Relaxed structures from a DFT study of interstitial H near the interface of HfO2/SiO2 on Si(110)

They can include metastable forms and reference structures, such as a clean host or a free molecule. Learned potentials proposed many of the starting structures, and made any amorphous part.

A periodic cell (H9Hf68O260Si244, charge +1), relaxed in HSE06:
581
Lattice="10.8885 11.549 0 -10.8885 11.549 0 -0.6497 0.8591 35.8661" pbc="T T T"
Si 2.399 5.878 0.21
Si -8.339 9.855 0.249
Si 2.537 9.871 0.246
Si 2.395 17.407 0.182
Si -2.886 6.003 0.299
Si 1.16 7.925 0.332
Si -4.198 7.978 0.266
Si 6.708 7.986 0.27
Si -3.012 10.043 0.334
Si -2.862 17.569 0.302
Si 1.166 19.459 0.328
Si 7.899 10.047 0.355
Si -4.117 15.54 0.398
Si 6.748 15.517 0.366
Si 6.49 11.935 0.53
Si -2.8 13.602 0.52
Si 8.094 13.605 0.525
Si 2.582 13.69 0.468
Si 1.102 15.495 0.544
Si 1.072 3.993 0.585
Si -9.679 11.748 0.568
Si 1.22 11.783 0.557
Si -4.415 11.939 0.565
Si -8.392 13.703 0.594
Si 3.923 5.982 2.108
Si 3.914 17.514 2.092
Si -5.594 7.907 2.193
Si 5.302 7.925 2.191
Si -7.016 9.795 2.236
Si 3.873 9.808 2.226
Si -1.577 5.997 2.291
Si -0.186 7.927 2.291
Si -1.58 9.866 2.268
Si -5.528 15.649 2.304
Si 5.339 15.62 2.284
Si -1.552 17.534 2.292
Si -0.17 19.473 2.295
Si -1.573 21.4 2.283
Si -1.469 2.099 2.429
Si -5.714 11.74 2.439
Si 5.17 11.761 2.406
Si -1.461 13.649 2.42
Si -6.915 13.74 2.388
Si 3.919 13.731 2.381
Si -0.201 15.607 2.45
Si -0.141 0.172 2.465
Si -0.234 4.067 2.485
Si -0.129 11.723 2.452
Si 2.577 6.001 4.127
Si 2.58 17.538 4.12
Si -2.899 6.003 4.225
Si -4.286 7.901 4.171
Si 1.173 7.904 4.214
Si 6.608 7.901 4.171
Si -8.332 9.794 4.21
Si -2.904 9.811 4.216
Si 2.557 9.802 4.202
Si 7.984 9.816 4.223
Si 6.627 11.738 4.248
Si 6.647 15.625 4.234
Si -2.885 17.557 4.221
Si 1.18 19.442 4.22
Si 1.198 4.101 4.317
Si -9.647 11.736 4.308
Si -4.251 11.74 4.27
Si 1.235 11.739 4.309
Si -8.36 13.715 4.258
Si -2.909 13.674 4.264
Si 2.531 13.71 4.271
Si 7.969 13.672 4.268
Si -4.226 15.63 4.253
Si 1.196 15.64 4.312
Si -1.539 5.993 6.145
Si 3.905 5.987 6.102
Si -5.621 7.894 6.104
Si 5.269 7.898 6.103
Si -6.962 9.817 6.135
Si -1.539 9.815 6.147
Si 3.924 9.819 6.129
Si -6.962 13.692 6.15
Si -5.614 15.619 6.145
Si 5.274 15.614 6.139
Si -1.536 17.542 6.148
Si 3.903 17.53 6.097
Si -1.536 21.364 6.149
Si -1.532 2.134 6.182
Si -0.177 4.072 6.228
Si -0.16 7.899 6.155
Si -0.177 11.745 6.164
Si 10.712 11.749 6.163
Si -5.621 11.752 6.162
Si 5.268 11.753 6.152
Si -1.528 13.683 6.183
Si 3.923 13.689 6.158
Si -0.174 15.621 6.224
Si -0.158 19.448 6.157
Si -2.911 5.987 8.046
Si -4.288 7.893 8.031
Si 6.601 7.895 8.031
Si -9.67 11.749 8.029
Si 1.218 11.749 8.03
Si -2.911 17.538 8.046
Si 1.2 4.056 8.144
Si 2.568 5.971 8.069
Si 1.22 7.91 8.062
Si -8.315 9.828 8.069
Si -2.925 9.813 8.063
Si 2.574 9.828 8.066
Si 7.966 9.815 8.065
Si -4.265 11.758 8.074
Si 6.623 11.757 8.066
Si -8.326 13.687 8.068
Si -2.898 13.684 8.107
Si 2.564 13.685 8.075
Si 7.99 13.684 8.108
Si -4.26 15.606 8.067
Si 1.201 15.604 8.142
Si 6.627 15.604 8.062
Si 2.569 17.518 8.068
Si 1.222 19.456 8.064
Si -1.482 6.001 9.904
Si -0.201 11.733 9.865
Si -1.482 17.55 9.904
Si -0.201 23.282 9.865
Si -1.493 2.127 10.014
Si 3.906 5.937 10.031
Si -5.651 7.889 9.952
Si -0.148 7.922 9.965
Si 5.238 7.891 9.951
Si -6.987 9.83 10.03
Si -1.546 9.821 9.97
Si 3.901 9.831 10.028
Si -5.632 11.757 9.982
Si 5.257 11.758 9.977
Si -7.004 13.691 10.017
Si -1.492 13.676 10.014
Si 3.884 13.69 10.022
Si -5.592 15.582 10.005
Si 5.297 15.581 10.003
Si 3.906 17.484 10.031
Si -0.147 19.471 9.966
Si -1.544 21.37 9.972
Si -0.171 4.076 10.072
Si -0.17 15.625 10.07
Si -9.774 11.735 11.746
Si 1.114 11.734 11.747
Si -2.81 6.002 11.791
Si -4.193 7.882 11.774
Si 6.696 7.883 11.774
Si 6.659 11.773 11.849
Si -8.53 13.721 11.843
Si 2.358 13.72 11.848
Si -4.041 15.576 11.797
Si 6.847 15.576 11.796
Si -2.81 17.552 11.791
Si 1.234 7.869 11.87
Si -2.865 9.828 11.93
Si 8.024 9.829 11.93
Si -4.229 11.773 11.853
Si 1.234 19.417 11.872
Si 2.535 5.942 11.984
Si -8.38 9.845 11.962
Si 2.509 9.845 11.961
Si -2.792 13.611 11.975
Si 8.096 13.61 11.975
Si 2.535 17.49 11.984
Si 1.02 4.072 12.124
Si 1.02 15.621 12.123
Si -5.524 15.655 13.519
Si 5.365 15.654 13.519
Si -5.748 11.986 13.602
Si 5.142 11.985 13.599
Si -7.059 13.897 13.588
Si 3.83 13.896 13.591
Si -5.514 8.009 13.671
Si 5.375 8.01 13.671
Si -6.801 9.923 13.733
Si 4.087 9.924 13.732
Si -0.143 11.714 13.692
Si -0.143 23.263 13.692
Si -1.617 5.994 13.794
Si 4.065 6.01 13.793
Si -0.089 7.782 13.774
Si -1.408 9.689 13.828
Si -1.619 17.543 13.794
Si 4.065 17.558 13.793
Si -0.09 19.33 13.776
Si -1.407 21.238 13.828
Si -1.678 1.899 14.103
Si -0.457 3.991 14.141
Si -1.677 13.448 14.103
Si -0.457 15.54 14.14
O -9.669 11.866 14.66
O 1.219 11.864 14.661
H 5.861 12.232 14.85
H -2.607 6.204 14.886
H -5.033 12.234 14.855
H -2.609 17.753 14.886
O -4.544 8.339 14.953
O 6.344 8.34 14.953
O -7.604 14.339 15.112
O 3.288 14.337 15.117
O 0.821 7.795 15.175
O -5.263 15.509 15.185
O 5.628 15.51 15.185
O 0.817 19.342 15.178
O 3.505 5.48 15.281
O -2.149 9.332 15.263
O 3.506 17.028 15.282
O -2.149 20.884 15.263
O -7.047 9.698 15.356
O 3.842 9.701 15.356
O -2.649 13.024 15.39
O 8.241 13.023 15.392
O 0.233 4.228 15.646
O 0.235 15.779 15.645
Si -6.785 15.585 15.833
Si 4.106 15.585 15.835
Si -3.623 9.231 15.925
Si 7.266 9.233 15.926
O -4.042 10.792 16.104
O 6.845 10.793 16.107
Si -9.644 11.53 16.228
Si 1.244 11.529 16.229
O 0.422 10.145 16.359
O 0.422 21.694 16.356
Si 0.911 8.616 16.553
Si -3.271 12.133 16.62
Si 7.618 12.134 16.622
Si 0.909 20.166 16.555
Si -7.459 9.899 16.883
Si 3.43 9.9 16.883
O -8.202 11.34 16.913
O 2.687 11.341 16.915
O -10.387 12.686 17.011
O 0.501 12.686 17.011
Si -0.141 4.495 17.185
O 2.404 8.671 17.172
Si -0.138 16.046 17.183
O 2.402 20.219 17.173
O -1.497 5.374 17.35
O -3.705 8.494 17.343
O 7.185 8.494 17.343
O -1.494 16.925 17.348
O -6.844 15.469 17.421
O 4.048 15.471 17.422
O -4.349 12.967 17.52
O 6.541 12.969 17.522
O -2.098 11.651 17.63
O 8.79 11.65 17.632
O -0.063 8.027 17.669
O -0.064 19.581 17.674
O -0.47 3.159 18.024
O 1.046 5.251 17.985
O -0.468 14.71 18.021
O 1.048 16.803 17.984
O -6.379 9.909 18.086
O 4.51 9.911 18.086
Si 0.479 1.924 18.394
Si 0.48 13.475 18.393
O -3.838 5.887 18.639
O -3.836 17.435 18.639
Si -2.25 5.752 18.705
Si -2.248 17.301 18.703
O -8.954 13.859 19.002
O 1.936 13.859 19
Si -4.366 13.354 19.101
Si 6.523 13.355 19.103
O -1.906 7.327 19.154
Hf -4.032 7.938 19.172
Si -0.409 8.002 19.224
O -1.906 18.876 19.155
Hf -4.03 19.487 19.172
Si -0.41 19.553 19.228
O -3.579 14.719 19.337
O 7.31 14.72 19.339
Hf -7.236 15.265 19.336
Hf 3.653 15.265 19.337
Hf -1.762 11.136 19.484
Hf 9.125 11.136 19.487
O -0.104 1.013 19.635
Si 1.243 5.542 19.588
Si -6.662 9.483 19.645
Si 4.227 9.485 19.645
O -0.104 12.564 19.634
Si 1.245 17.092 19.587
O -6.112 7.91 19.663
O 4.779 7.911 19.663
O -5.873 13.607 19.743
O 5.016 13.608 19.744
O 2.829 5.568 19.818
O 2.83 17.117 19.819
O -3.165 9.626 19.872
O 7.721 9.626 19.875
O 0.588 6.986 19.973
O -0.51 9.439 19.959
O -3.616 12.166 19.961
O 7.271 12.167 19.963
O 0.588 18.534 19.974
O -0.512 20.99 19.963
O -1.897 4.989 20.088
O -8.149 9.8 20.131
O 2.739 9.799 20.129
O -1.894 16.535 20.084
O 0.57 4.377 20.472
O 0.572 15.923 20.468
O -5.871 16.332 20.498
O 5.017 16.332 20.499
Hf -3.895 4.554 20.722
O -5.646 10.132 20.716
O 5.24 10.135 20.718
Hf -3.894 16.103 20.719
O -4.189 6.723 21.009
O -4.188 18.272 21.009
Hf -9.273 13.006 21.062
Hf 1.617 13.008 21.061
O -7.886 14.494 21.121
O 3.003 14.495 21.122
Hf 4.494 6.645 21.411
Hf 4.491 18.192 21.411
O -1.849 11.287 21.524
O 9.038 11.291 21.528
Hf -3.968 10.761 21.587
Hf 6.918 10.764 21.59
O -7.711 12.029 21.792
O 3.178 12.029 21.789
Hf -0.792 4.668 21.923
Hf -0.791 16.205 21.919
O 3.098 7.969 22.027
O -10.164 11.198 21.983
O 0.726 11.199 21.982
Hf -6.293 13.648 21.963
Hf 4.596 13.649 21.966
O 3.094 19.515 22.026
O -1.342 7.447 22.1
Hf -8.401 9.995 22.139
Hf 2.49 9.997 22.137
O -4.496 14.611 22.058
O 6.392 14.612 22.062
O -1.342 19.005 22.099
Hf -0.893 9.431 22.223
Hf -0.894 20.987 22.23
O -2.814 5.031 22.52
O -2.809 16.578 22.514
O -3.094 9.209 22.586
O -5.223 12.006 22.619
O 5.663 12.007 22.625
O -3.098 20.762 22.591
O -1.439 2.887 22.703
O -1.441 14.425 22.695
O 1.016 2.156 22.814
O 3.402 5.581 22.787
Hf -3.153 7.123 22.808
O 1.015 13.705 22.814
O 3.402 17.126 22.789
Hf -3.15 18.673 22.805
O 0.951 8.781 22.937
O 0.95 20.331 22.941
O 0.522 5.554 22.987
O 0.517 17.101 22.983
O -5.281 7.39 23.1
O 5.609 7.392 23.1
Hf -0.746 12.425 23.229
Hf 10.138 12.431 23.233
Hf 1.786 6.979 23.447
Hf 1.783 18.525 23.446
O -7.128 14.44 23.71
Hf -3.309 14.446 23.745
O 3.762 14.436 23.713
O -7.101 10.015 23.757
O 3.788 10.019 23.757
Hf 7.578 14.455 23.752
O -1.092 10.489 23.885
O -2.651 12.519 23.883
O 8.236 12.53 23.886
O -1.094 22.046 23.892
O -4.907 16.228 24.45
O 5.982 16.227 24.458
Hf -6.871 16.383 24.517
Hf 4.016 16.382 24.522
Hf -6.011 8.484 24.614
Hf 4.879 8.489 24.612
O -4.605 10.118 24.627
O 6.282 10.122 24.635
Hf -5.918 11.669 24.563
Hf 4.969 11.677 24.571
Hf -8.975 13.846 24.722
Hf 1.912 13.842 24.726
O -2.553 18.259 24.75
O -2.554 6.72 24.757
O 3.333 7.107 24.837
O -4.832 13.412 24.805
O 6.059 13.415 24.812
O 3.333 18.654 24.833
O -10.688 12.705 25.006
O 0.201 12.696 25.003
O -7.756 12.326 25.246
O 2.095 4.275 25.263
O 3.132 12.325 25.254
O 2.093 15.821 25.261
O 0.688 6.798 25.366
Hf -2.607 10.535 25.399
Hf 8.277 10.535 25.407
O 0.69 18.347 25.362
O -2.934 15.059 25.643
O -2.935 3.517 25.653
Hf -3.739 5.441 26.016
O -5.024 7.079 25.998
O -1.189 9.204 25.993
Hf -3.737 16.987 26.005
O -5.02 18.629 25.997
O -1.209 20.74 25.988
Hf -1.091 7.329 26.117
Hf -1.091 18.868 26.115
O -1.992 12.018 26.471
O 8.904 12.018 26.472
O 3.905 5.404 26.648
O -6.387 9.218 26.586
O 4.504 9.222 26.587
O -5.646 11.792 26.626
O 5.243 11.801 26.635
Hf -4.431 13.88 26.742
O 3.898 16.953 26.65
Hf 1.765 5.675 26.793
Hf 6.452 13.891 26.751
Hf 1.76 17.219 26.794
O -9.277 13.602 26.88
O 1.604 13.6 26.88
Hf -10.982 12.077 27.046
Hf -0.095 12.07 27.044
O -3.52 9.85 27.071
O 7.363 9.866 27.087
O -6.467 14.098 27.215
O 4.417 14.106 27.213
O -2.297 6.131 27.335
O -2.302 17.675 27.326
Hf 4.46 7.334 27.45
O -9.154 10.833 27.366
O 1.738 10.833 27.376
Hf -7.637 12.34 27.392
Hf 3.25 12.351 27.407
O -4.643 15.807 27.408
O 6.239 15.818 27.417
Hf -6.434 7.33 27.453
O 0.156 4.681 27.59
O 2.445 7.535 27.605
O 0.148 16.23 27.574
O 2.44 19.086 27.604
Hf -5.173 10.197 27.896
Hf 5.706 10.209 27.905
O -0.13 7.425 27.988
O -0.136 18.975 27.988
Hf 1.121 9.038 28.269
Hf 1.12 20.586 28.268
Hf -6.476 15.736 28.409
Hf 4.402 15.732 28.425
O -0.413 1.77 28.481
O 2.473 4.554 28.466
O -0.487 10.459 28.489
O -4.053 13.133 28.505
O 6.848 13.161 28.516
O -0.419 13.31 28.475
O 2.462 16.104 28.47
O -0.485 22.014 28.488
Hf 1.054 3.05 28.69
Hf 1.041 14.599 28.692
O -5.549 8.5 28.927
O 5.322 8.509 28.935
Hf -1.105 5.681 28.979
O -6.607 11.416 29.002
O 4.286 11.437 29.014
Hf -1.116 17.227 28.978
O -5.968 17.612 29.023
O 4.904 17.611 29.027
O -8.255 13.373 29.264
O 2.635 13.387 29.266
O -2.599 4.612 29.742
O -2.824 11.278 29.709
O 8.068 11.289 29.706
O -2.633 16.175 29.734
Si -1.348 10.649 29.857
Si -1.347 22.205 29.854
Si -3.569 12.69 29.967
Si 7.322 12.7 29.976
O 1.742 8.937 30.079
O 0.192 15.88 30.138
O 1.756 20.511 30.073
O 0.245 4.336 30.175
O -6.212 14.835 30.323
O 4.692 14.843 30.325
O -1.602 9.181 30.384
O -1.599 20.74 30.387
Hf -5.517 7.226 30.623
Hf 5.367 7.241 30.617
Hf -6.786 12.663 30.561
Hf 4.103 12.687 30.586
O -2.555 13.741 30.626
O -1.162 18.292 30.649
O -1.142 6.738 30.657
O 8.343 13.738 30.65
O -0.439 11.505 30.876
O -4.862 12.456 30.902
O 6.029 12.456 30.905
O -0.433 23.062 30.872
O -3.65 7.577 30.999
O -3.661 19.15 31.006
Si -2.7 3.74 31.084
Si -2.709 15.289 31.069
Si -2.091 7.904 31.208
Si -2.097 19.465 31.211
O -6.886 8.392 31.379
O 3.984 8.375 31.395
Si 2.393 8.475 31.497
Si 2.411 20.033 31.487
O 0.459 2.313 31.728
Si 0.07 3.888 31.731
O 0.436 13.87 31.679
Si 0.054 15.449 31.71
Si -5.68 15.61 31.686
Si 5.207 15.599 31.717
O 4.859 17.147 31.704
O -6.039 17.151 31.695
O 1.789 7.025 31.93
O -4.095 15.439 31.884
O 6.804 15.454 31.888
O 1.8 18.597 31.914
O -1.479 4.08 32.127
O -7.599 11.806 32.137
O 3.283 11.772 32.121
Si -0.214 12.451 32.145
O -1.499 15.627 32.113
Si -11.101 12.437 32.156
O 1.987 9.504 32.663
O 1.1 16.22 32.667
O 2.02 21.063 32.659
O 1.131 4.62 32.759
O -1.92 8.301 32.77
O -6.458 14.709 32.838
O 4.437 14.669 32.826
O -1.922 19.863 32.771
O 9.284 12.644 32.945
O -1.608 12.654 32.936
Si -8.597 11.023 33.139
Si 2.277 11.02 33.136
O -10.027 11.764 33.142
O 0.856 11.779 33.134
Si 1.281 6.208 33.206
Si 1.291 17.754 33.181
O -0.19 6.606 33.687
O -0.174 18.183 33.678
Si -1.322 7.668 34.099
H -8.728 15.132 34.116
Si -1.311 19.227 34.095
Si -6.483 14.666 34.442
O 2.266 6.39 34.501
Si -1.946 12.705 34.504
Si 8.962 12.714 34.516
Si 4.355 14.621 34.451
O 2.272 17.969 34.477
O -8.13 10.941 34.706
O 2.746 10.922 34.7
O -8.174 14.723 34.817
O -2.467 6.877 34.916
H -5.748 8.801 34.941
H 5.166 8.809 34.94
O -2.737 11.34 34.899
O 8.201 11.344 34.937
O -2.79 14.037 34.914
O 8.141 14.05 34.932
O 2.813 14.625 34.933
O -2.46 18.432 34.908
O -0.633 8.822 34.999
O 5.035 13.253 35.009
O -5.824 16.008 35.016
O 5.111 15.968 34.965
O -0.639 20.385 35.006
O -6.001 13.295 35.104
O -0.497 1.307 35.228
H -0.476 4.618 35.287
O -0.544 12.826 35.253
H -0.494 16.181 35.275
